Relaxed structures from a DFT study of interstitial O next to interstitial O in HfO2 (P21/c); at a 3-fold site of O

They can include metastable forms, forms that only their symmetry keeps from distorting, and reference structures, such as a clean host or a free molecule. Many lattices were held, and may come from another functional. Learned potentials proposed many of the starting structures, and made any amorphous part.

A supercell with the defect (32 Hf and 66 O atoms, charge +1, net moment 1 μB), relaxed in HSE06:
98
Lattice="1.7293 0 -10.4475 9.3624 0 5.2101 -5.1136 -10.3633 0.0068" pbc="T T T"
O -1.676 -8.126 -9.301
Hf -2.72 -10.12 -8.875
O -0.69 -5.928 -8.666
O 4.126 -1.049 -8.587
O 1.096 -3.81 -7.955
O 3.92 -2.271 -8.043
O 1.02 -9.049 -7.944
O 1.536 -6.539 -7.727
O 1.49 -1.274 -7.701
O -1.744 -9.509 -7.089
O 3.343 -4.376 -7.005
Hf -0.018 -5.374 -6.751
Hf 5.09 -5.399 -6.757
Hf 5.12 -0.146 -6.657
Hf 2.213 -7.978 -6.303
Hf 2.22 -2.789 -6.314
Hf 7.297 -2.811 -6.338
O -1.193 -6.884 -6.034
O 3.909 -6.911 -6.029
O 3.851 -1.567 -5.902
O 5.723 -3.874 -5.376
O 0.639 -9.09 -5.325
O 5.724 -9.097 -5.34
O 0.642 -3.906 -5.348
O 1.107 -6.433 -5.105
O 6.175 -6.369 -5.143
O 1.085 -1.265 -5.099
O 6.221 -1.23 -5.106
O -2.126 -8.685 -4.486
O 2.962 -3.472 -4.461
O 2.938 -8.636 -4.422
O 8.019 -3.432 -4.448
Hf 9.735 -2.382 -4.153
Hf -0.445 -7.552 -4.13
Hf 4.64 -7.514 -4.149
Hf -0.461 -2.381 -4.127
Hf 4.662 -2.365 -4.116
Hf -3.342 -10.14 -3.705
Hf 1.777 -10.137 -3.676
Hf 1.762 -4.944 -3.715
Hf 6.883 -4.947 -3.717
O -1.633 -6.098 -3.372
O 3.465 -6.053 -3.41
O 3.442 -0.924 -3.351
O 8.584 -0.869 -3.404
O 0.202 -9.021 -2.73
O 5.22 -8.99 -2.696
O 0.193 -3.861 -2.725
O 5.329 -3.844 -2.737
O 0.681 -6.504 -2.477
O 5.797 -6.498 -2.517
O 0.656 -1.339 -2.49
O 5.777 -1.322 -2.49
O -2.564 -9.411 -1.921
O 2.547 -4.248 -1.874
O 2.491 -9.488 -1.796
O 7.635 -4.294 -1.828
Hf -0.892 -5.416 -1.497
Hf 4.218 -5.41 -1.548
Hf 4.205 -0.207 -1.53
Hf 9.301 -0.211 -1.488
Hf 1.329 -7.988 -1.083
Hf 6.462 -7.983 -1.1
Hf 1.32 -2.818 -1.109
Hf 6.463 -2.807 -1.108
O -2.074 -6.95 -0.759
O 3.038 -6.88 -0.789
O 8.141 -1.713 -0.789
O 2.998 -1.656 -0.717
O -0.197 -9.109 -0.112
O 4.892 -9.101 -0.109
O -0.225 -3.923 -0.113
O 4.895 -3.932 -0.14
O 0.219 -6.449 0.141
O 5.368 -6.446 0.102
O 0.197 -1.261 0.134
O 5.36 -1.278 0.115
O -2.765 -9.308 0.595
O 2.164 -3.634 0.66
O 2.086 -8.66 0.804
O 7.192 -3.493 0.786
Hf 3.886 -2.511 1.012
Hf 3.793 -7.566 1.083
Hf -1.32 -7.544 1.117
Hf 0.891 -10.147 1.515
Hf 0.896 -4.993 1.535
Hf 6.054 -5.008 1.521
O 2.613 -6.083 1.829
O 7.695 -0.898 1.811
O 4.433 -9.056 2.497
O 4.501 -3.917 2.469
O 4.94 -6.568 2.724
O 4.801 -1.342 2.701
O 1.611 -9.505 3.406
O 6.765 -4.33 3.421
Hf 8.452 -0.228 3.674
Hf 5.569 -7.996 4.116
O 7.268 -1.717 4.406

A supercell with the defect (32 Hf and 66 O atoms, charge +1, net moment 1 μB), relaxed in PBEsol:
98
Lattice="1.7293 0 -10.4475 9.3624 0 5.2101 -5.1136 -10.3633 0.0068" pbc="T T T"
Hf 0.379 -2.376 -9.361
O -1.689 -8.108 -9.285
Hf -2.717 -10.121 -8.873
O -0.683 -5.914 -8.681
O 4.14 -1.021 -8.584
O 3.928 -2.29 -8.023
O 1.014 -9.047 -7.937
O 1.088 -3.81 -7.95
O 1.544 -6.541 -7.735
O 1.494 -1.28 -7.711
O -1.747 -9.512 -7.078
O 3.343 -4.382 -7
Hf -0.012 -5.377 -6.75
Hf 5.099 -5.403 -6.759
Hf 5.126 -0.157 -6.668
Hf 2.206 -7.984 -6.306
Hf 2.223 -2.787 -6.324
Hf 7.293 -2.816 -6.338
O -1.186 -6.896 -6.047
O 3.917 -6.924 -6.045
O 3.838 -1.552 -5.887
O 5.713 -3.878 -5.364
O 0.631 -9.094 -5.319
O 5.715 -9.101 -5.334
O 0.637 -3.905 -5.345
O 6.187 -6.37 -5.152
O 1.117 -6.43 -5.116
O 1.096 -1.261 -5.112
O 6.229 -1.235 -5.115
O -2.134 -8.672 -4.472
O 2.96 -3.463 -4.451
O 2.929 -8.619 -4.407
O 8.011 -3.413 -4.429
Hf -0.439 -7.547 -4.132
Hf 4.647 -7.511 -4.148
Hf -0.453 -2.377 -4.132
Hf 4.674 -2.366 -4.109
Hf -3.349 -10.136 -3.707
Hf 1.768 -10.132 -3.68
Hf 1.756 -4.94 -3.718
Hf 6.878 -4.944 -3.717
O -1.627 -6.085 -3.385
O 3.472 -6.038 -3.423
O 3.447 -0.917 -3.362
O 8.594 -0.849 -3.424
O 0.19 -9.019 -2.723
O 5.211 -8.986 -2.688
O 0.182 -3.859 -2.718
O 5.319 -3.844 -2.723
O 0.692 -6.505 -2.488
O 5.806 -6.5 -2.525
O 0.667 -1.339 -2.504
O 5.787 -1.326 -2.497
O -2.569 -9.425 -1.908
O 2.542 -4.256 -1.859
O 2.481 -9.503 -1.785
O 7.625 -4.312 -1.812
Hf -0.889 -5.422 -1.498
Hf 4.225 -5.414 -1.544
Hf 4.212 -0.212 -1.527
Hf 9.305 -0.214 -1.49
Hf 1.322 -7.991 -1.085
Hf 6.455 -7.987 -1.102
Hf 1.306 -2.817 -1.112
Hf 6.452 -2.813 -1.102
O -2.07 -6.961 -0.772
O 3.042 -6.893 -0.803
O 8.148 -1.73 -0.807
O 2.994 -1.66 -0.723
O -0.207 -9.11 -0.105
O 4.881 -9.102 -0.103
O -0.233 -3.926 -0.103
O 4.885 -3.938 -0.126
O 0.225 -6.451 0.131
O 5.375 -6.445 0.093
O 0.213 -1.263 0.123
O 5.363 -1.275 0.11
O -2.758 -9.298 0.593
O 2.169 -3.647 0.653
O 2.077 -8.646 0.817
O 7.186 -3.478 0.802
Hf 3.872 -2.499 1.03
Hf 3.798 -7.563 1.083
Hf -1.319 -7.546 1.115
Hf 0.887 -10.146 1.515
Hf 0.883 -4.994 1.533
Hf 6.044 -5.001 1.518
O 2.616 -6.073 1.815
O 7.707 -0.882 1.793
O 4.426 -9.054 2.504
O 4.493 -3.915 2.482
O 4.947 -6.569 2.715
O 4.821 -1.344 2.698
O 1.605 -9.523 3.422
O 6.758 -4.344 3.436
Hf 8.459 -0.232 3.674
Hf 5.562 -8.003 4.12
O 7.282 -1.737 4.389

A supercell with the defect (32 Hf and 66 O atoms, charge +1, net moment 1 μB), relaxed in RPBE:
98
Lattice="1.7293 0 -10.4475 9.3624 0 5.2101 -5.1136 -10.3633 0.0068" pbc="T T T"
Hf 0.377 -2.382 -9.359
O -1.691 -8.102 -9.243
Hf -2.722 -10.128 -8.866
O -0.655 -5.879 -8.72
O 4.148 -1.024 -8.596
O 3.928 -2.305 -8.014
O 0.999 -9.046 -7.934
O 1.074 -3.808 -7.939
O 1.559 -6.547 -7.744
O 1.493 -1.287 -7.708
O -1.767 -9.536 -7.051
O 3.319 -4.406 -6.965
Hf -0.009 -5.374 -6.754
Hf 5.098 -5.397 -6.763
Hf 5.124 -0.157 -6.671
Hf 2.204 -7.981 -6.306
Hf 2.214 -2.783 -6.311
Hf 7.291 -2.81 -6.34
O 3.943 -6.96 -6.081
O -1.162 -6.926 -6.083
O 3.836 -1.553 -5.883
O 5.695 -3.878 -5.364
O 0.618 -9.098 -5.314
O 5.703 -9.104 -5.325
O 0.618 -3.91 -5.334
O 6.204 -6.367 -5.165
O 1.133 -6.428 -5.127
O 1.104 -1.26 -5.112
O 6.244 -1.234 -5.127
O -2.148 -8.651 -4.451
O 2.905 -8.584 -4.375
O 2.941 -3.441 -4.423
O 7.979 -3.372 -4.392
Hf 4.647 -7.515 -4.152
Hf -0.437 -7.55 -4.136
Hf -0.454 -2.381 -4.128
Hf 4.676 -2.37 -4.107
Hf -3.351 -10.139 -3.705
Hf 1.767 -10.135 -3.683
Hf 6.881 -4.951 -3.721
Hf 1.753 -4.945 -3.717
O 3.493 -6.009 -3.457
O 8.62 -0.808 -3.464
O -1.604 -6.055 -3.415
O 3.459 -0.901 -3.376
O 0.177 -9.014 -2.719
O 5.195 -8.983 -2.68
O 0.165 -3.855 -2.708
O 5.309 -3.845 -2.72
O 0.709 -6.505 -2.495
O 5.821 -6.502 -2.536
O 0.681 -1.336 -2.506
O 5.804 -1.328 -2.506
O -2.578 -9.433 -1.896
O 2.454 -9.536 -1.752
O 7.603 -4.35 -1.781
O 2.532 -4.27 -1.844
Hf 4.229 -5.409 -1.551
Hf -0.889 -5.415 -1.497
Hf 4.217 -0.204 -1.53
Hf 9.302 -0.209 -1.487
Hf 1.322 -7.984 -1.085
Hf 6.456 -7.982 -1.104
Hf 1.305 -2.811 -1.111
Hf 6.454 -2.812 -1.106
O -2.058 -6.979 -0.794
O 3.062 -6.917 -0.833
O 8.174 -1.766 -0.844
O 3.003 -1.664 -0.739
O -0.217 -9.107 -0.1
O 4.865 -9.104 -0.095
O -0.246 -3.925 -0.092
O 4.879 -3.943 -0.129
O 0.242 -6.446 0.122
O 5.391 -6.442 0.084
O 0.227 -1.264 0.122
O 5.378 -1.27 0.099
O -2.758 -9.3 0.601
O 2.172 -3.65 0.653
O 7.162 -3.444 0.836
O 2.056 -8.613 0.851
Hf 3.879 -2.497 1.023
Hf 3.799 -7.565 1.083
Hf -1.316 -7.549 1.11
Hf 0.886 -10.148 1.516
Hf 0.881 -4.996 1.536
Hf 6.042 -5.006 1.518
O 2.632 -6.048 1.791
O 7.731 -0.848 1.76
O 4.409 -9.049 2.514
O 4.484 -3.913 2.483
O 4.964 -6.57 2.703
O 4.838 -1.344 2.686
O 1.578 -9.561 3.459
O 6.734 -4.375 3.472
Hf 8.459 -0.228 3.677
Hf 5.558 -7.998 4.12
O 7.308 -1.775 4.353

A supercell with the defect (32 Hf and 66 O atoms, charge +1, net moment 1 μB), relaxed in r2SCAN:
98
Lattice="1.7293 0 -10.4475 9.3624 0 5.2101 -5.1136 -10.3633 0.0068" pbc="T T T"
Hf 0.376 -2.382 -9.36
O -1.684 -8.114 -9.282
Hf -2.713 -10.125 -8.873
O -0.681 -5.915 -8.683
O 4.144 -1.027 -8.585
O 3.925 -2.291 -8.023
O 1.012 -9.049 -7.942
O 1.087 -3.811 -7.949
O 1.545 -6.541 -7.734
O 1.493 -1.278 -7.706
O -1.75 -9.514 -7.076
O 3.338 -4.384 -6.995
Hf -0.014 -5.373 -6.751
Hf 5.096 -5.399 -6.758
Hf 5.121 -0.152 -6.666
Hf 2.208 -7.979 -6.305
Hf 2.219 -2.785 -6.319
Hf 7.295 -2.811 -6.337
O -1.184 -6.896 -6.05
O 3.92 -6.925 -6.045
O 3.843 -1.558 -5.892
O 5.711 -3.876 -5.37
O 0.631 -9.092 -5.322
O 5.716 -9.101 -5.333
O 0.633 -3.905 -5.344
O 6.189 -6.37 -5.151
O 1.118 -6.431 -5.114
O 1.095 -1.264 -5.107
O 6.229 -1.234 -5.114
O -2.134 -8.676 -4.475
O 2.928 -8.62 -4.407
O 2.956 -3.463 -4.45
O 8.008 -3.414 -4.429
Hf -0.442 -7.552 -4.133
Hf 4.644 -7.516 -4.149
Hf -0.457 -2.382 -4.129
Hf 4.669 -2.37 -4.11
Hf -3.347 -10.141 -3.706
Hf 1.77 -10.137 -3.68
Hf 1.758 -4.945 -3.716
Hf 6.881 -4.949 -3.718
O -1.626 -6.086 -3.386
O 3.474 -6.039 -3.424
O 3.447 -0.919 -3.36
O 8.593 -0.852 -3.424
O 0.191 -9.02 -2.726
O 5.213 -8.989 -2.691
O 0.181 -3.859 -2.719
O 5.319 -3.845 -2.728
O 0.692 -6.504 -2.486
O 5.807 -6.499 -2.525
O 0.667 -1.337 -2.498
O 5.788 -1.324 -2.495
O -2.569 -9.418 -1.913
O 2.54 -4.254 -1.859
O 2.481 -9.501 -1.785
O 7.625 -4.31 -1.813
Hf -0.89 -5.416 -1.498
Hf 4.223 -5.408 -1.546
Hf 4.209 -0.205 -1.528
Hf 9.303 -0.21 -1.489
Hf 1.325 -7.986 -1.085
Hf 6.457 -7.982 -1.102
Hf 1.31 -2.811 -1.11
Hf 6.456 -2.808 -1.105
O -2.069 -6.96 -0.772
O 3.044 -6.89 -0.803
O 8.15 -1.728 -0.807
O 2.996 -1.655 -0.721
O -0.205 -9.108 -0.108
O 4.88 -9.101 -0.104
O -0.233 -3.925 -0.104
O 4.886 -3.935 -0.132
O 0.227 -6.451 0.133
O 5.377 -6.445 0.094
O 0.212 -1.264 0.129
O 5.365 -1.275 0.111
O -2.757 -9.309 0.588
O 2.166 -3.64 0.66
O 2.077 -8.646 0.818
O 7.184 -3.479 0.802
Hf 3.878 -2.5 1.026
Hf 3.796 -7.567 1.083
Hf -1.32 -7.549 1.114
Hf 0.888 -10.149 1.515
Hf 0.887 -4.999 1.535
Hf 6.046 -5.007 1.519
O 2.618 -6.074 1.816
O 7.707 -0.884 1.795
O 4.423 -9.054 2.503
O 4.493 -3.916 2.476
O 4.949 -6.568 2.715
O 4.821 -1.343 2.698
O 1.602 -9.521 3.422
O 6.756 -4.343 3.437
Hf 8.456 -0.227 3.675
Hf 5.564 -7.997 4.118
O 7.282 -1.735 4.389
